Relaxed structures: Fm-3m Co(100) on Fm-3m Cu(100)

1 cell of Co(100) on 1 of Cu(100), with [01-1] along [011]; the film is strained by +1.9% and +1.9% in the plane and −2.1% along its normal. The learned potential PET-MAD placed the film on the substrate, for up to three pairs of terminations. DFT then relaxed up to 6 Å on each side of the interface, with the rest of the substrate held and the rest of the film rigid, and the same atoms of each slab alone.

The interface (Co7Cu7), relaxed in r2SCAN+rVV10:
14
Lattice="2.5239 0 0 0 2.5239 0 0 0 35.84" pbc="T T F"
Cu 0 2.523 6.677
Cu 1.261 1.261 8.395
Cu 0.001 0.001 10.173
Cu 1.262 1.262 11.927
Cu 0 2.523 13.683
Cu 1.262 1.26 15.429
Cu 2.523 2.52 17.182
Co 1.261 1.257 18.973
Co 2.523 2.519 20.633
Co 1.261 1.257 22.332
Co 2.523 2.518 24.046
Co 1.261 1.257 25.76
Co 2.523 2.518 27.474
Co 1.261 1.257 29.189

The slab of Fm-3m Cu(100) alone (Cu7), relaxed in r2SCAN+rVV10:
7
Lattice="2.5239 0 0 0 2.5239 0 0 0 24" pbc="T T F"
Cu 0 2.523 6.751
Cu 1.261 1.261 8.469
Cu 0.001 0.001 10.247
Cu 1.262 1.262 12.001
Cu 0 0 13.794
Cu 1.262 1.262 15.575
Cu 0 0 17.301

The strained slab of Fm-3m Co(100) alone (Co7), relaxed in r2SCAN+rVV10:
7
Lattice="2.5239 0 0 0 2.5239 0 0 0 24" pbc="T T F"
Co 1.261 1.257 6.887
Co 2.523 2.519 8.561
Co 1.261 1.257 10.284
Co 2.523 2.519 12
Co 1.261 1.257 13.714
Co 2.523 2.519 15.428
Co 1.261 1.257 17.143
